Relaxed surfaces of Y3BiS6 (P21/m)

Miller indices refer to the conventional cell with roughly a = 11.2 Å, b = 4.0 Å, c = 11.4 Å, beta = 109.0°. A slab's termination, or an adsorbate's site, needn't be the most stable one. Unless it was free, the lattice is the bulk crystal's, which may come from another functional.

A (10-1) slab (4 Bi, 24 S and 12 Y atoms), relaxed in r2SCAN:
40
Lattice="4.0124 0 0 0 13.0746 0 0 0 32.7954" pbc="T T F"
S 1.003 3.152 7.71
Y 3.009 1.487 8.326
S 3.009 6.056 8.554
S 1.003 12.742 8.638
Bi 1.003 7.813 9.05
Y 1.003 4.328 10.107
S 3.009 9.754 10.206
S 3.009 2.676 10.674
Y 1.003 11.551 10.949
S 1.003 6.86 11.419
S 3.009 12.817 12.331
Y 3.009 8.39 12.596
S 1.003 3.985 13.052
S 1.003 10.027 13.335
Y 3.009 2.271 13.445
S 3.009 6.941 14.869
Bi 3.009 11.825 14.925
S 1.003 0.654 15.045
Y 1.003 5.143 15.491
S 3.009 3.36 16.018
S 1.003 10.046 16.777
Y 3.009 8.264 17.304
S 3.009 12.753 17.75
Bi 1.003 1.581 17.87
S 1.003 6.466 17.926
Y 1.003 11.136 19.351
S 3.009 3.38 19.46
S 3.009 9.421 19.743
Y 1.003 5.017 20.199
S 1.003 0.59 20.464
S 3.009 6.546 21.376
Y 3.009 1.856 21.846
S 1.003 10.731 22.121
S 1.003 3.653 22.589
Y 3.009 9.079 22.688
Bi 3.009 5.594 23.745
S 3.009 0.664 24.157
S 1.003 7.351 24.241
Y 1.003 11.92 24.47
S 3.009 10.255 25.085

A (20-1) slab (4 Bi, 24 S and 12 Y atoms), relaxed in r2SCAN with the first 18 atoms held:
40
Lattice="4.0124 0 0 0 21.7962 0 0 0 24.868" pbc="T T F"
S 1.003 8.004 10.436
Y 1.003 5.271 10.538
S 3.009 18.582 10.721
Y 3.009 9.772 11.007
S 1.003 15.745 11.003
S 1.003 11.638 11.073
S 1.003 0.432 11.165
S 3.009 3.865 11.598
Bi 3.009 13.968 11.723
Bi 1.003 17.76 13.145
S 1.003 6.067 13.27
S 3.009 9.5 13.703
S 3.009 20.09 13.795
Y 1.003 0.16 13.861
S 3.009 15.984 13.865
S 1.003 13.146 14.147
Y 3.009 4.661 14.33
S 3.009 1.929 14.432
S 1.003 17.78 7.708
Bi 1.003 7.811 7.87
S 3.009 6.09 8.143
S 3.009 10.283 8.166
S 3.009 21.394 8.171
Y 1.003 12.109 8.518
S 3.009 13.884 8.642
S 1.003 3.315 8.706
Y 3.009 16.682 8.917
Y 1.003 20.121 9.306
Y 3.009 1.83 9.686
Y 1.003 8.102 15.182
Y 3.009 11.607 15.562
Y 1.003 15.047 15.951
S 3.009 6.617 16.162
S 1.003 17.844 16.226
Y 3.009 19.62 16.35
S 1.003 3.843 16.725
S 1.003 10.335 16.697
S 1.003 21.445 16.702
Bi 3.009 2.121 16.998
S 3.009 13.949 17.16

A (001) slab (4 Bi, 24 S and 12 Y atoms), relaxed in r2SCAN with the first 16 atoms held:
40
Lattice="8.0249 0 0 0 11.1577 0 0 0 26.0335" pbc="T T F"
S 3.009 1.213 10.87
S 7.022 1.213 10.87
Bi 3.009 7.053 11.631
Bi 7.022 7.053 11.631
S 1.003 9.583 12.021
S 5.016 9.583 12.021
S 3.009 4.34 12.286
S 7.022 4.34 12.286
Y 3.009 11.01 13.221
Y 7.022 11.01 13.221
S 1.003 6.816 14.039
S 5.016 6.816 14.039
Y 1.003 4.084 14.127
Y 5.016 4.084 14.127
S 1.003 1.381 14.326
S 5.016 1.381 14.326
Bi 5.016 7.996 7.859
S 1.003 2.424 8.337
S 5.016 2.635 8.405
S 3.135 9.513 8.539
S 6.896 9.513 8.539
Y 5.016 0.062 9.64
Y 2.928 3.598 9.684
Y 7.103 3.598 9.684
Y 1.003 11.109 9.685
S 5.016 6.173 9.795
S 1.003 6.038 9.896
S 2.913 9.535 15.338
S 7.118 9.535 15.338
S 2.996 4.263 15.93
S 7.035 4.263 15.93
Y 3.053 6.961 16.074
Y 6.978 6.961 16.074
Y 5.016 10.56 16.712
Bi 1.003 2.204 17.135
Y 1.003 9.944 17.188
S 5.016 7.972 17.602
S 1.003 7.413 17.745
S 2.839 0.607 18.014
S 7.192 0.607 18.014

A (30-1) slab (6 Bi, 36 S and 18 Y atoms), relaxed in r2SCAN with the first 20 atoms held:
60
Lattice="4.0124 0 0 0 32.2006 0 0 0 25.8735" pbc="T T F"
S 1.003 13.714 11.369
S 1.003 26.463 11.547
S 3.009 10.047 11.554
S 1.003 6.589 11.713
S 1.003 18.738 12.309
S 1.003 22.428 12.316
Y 3.009 20.578 12.57
Bi 3.009 24.835 12.56
Y 3.009 12.511 12.794
Y 1.003 16.063 12.876
Y 3.009 5.385 12.998
Y 1.003 8.937 13.08
Y 1.003 0.87 13.304
Bi 1.003 28.814 13.313
S 3.009 2.71 13.564
S 3.009 31.221 13.557
S 3.009 14.859 14.16
S 1.003 11.402 14.32
S 3.009 27.186 14.326
S 3.009 7.734 14.504
S 1.003 3.188 7.745
S 3.009 31.572 7.928
S 1.003 15.509 7.961
S 1.003 27.999 8.104
S 1.003 7.968 8.431
S 1.003 11.634 8.373
Y 3.009 9.78 8.83
Y 3.009 1.85 8.955
Bi 3.009 13.972 8.995
Y 1.003 5.353 9.258
Y 1.003 30.533 9.281
S 3.009 24.2 9.53
Y 3.009 27.054 9.451
S 3.009 20.501 9.635
Bi 1.003 17.892 9.694
Y 1.003 22.395 9.705
S 3.009 4.179 10.513
S 1.003 0.763 10.693
S 3.009 16.379 10.675
S 3.009 29.257 11.001
S 1.003 24.391 14.873
S 1.003 5.069 15.199
S 3.009 20.685 15.181
S 1.003 17.27 15.36
S 1.003 0.948 16.238
Bi 3.009 3.557 16.179
Y 3.009 31.254 16.168
S 1.003 29.448 16.343
Y 1.003 26.594 16.423
Y 3.009 16.095 16.615
Y 3.009 23.116 16.593
Bi 1.003 7.476 16.879
Y 1.003 19.598 16.918
Y 1.003 11.668 17.044
S 3.009 13.48 17.442
S 3.009 9.814 17.5
S 3.009 25.65 17.769
S 3.009 5.939 17.912
S 1.003 22.077 17.945
S 3.009 18.26 18.128
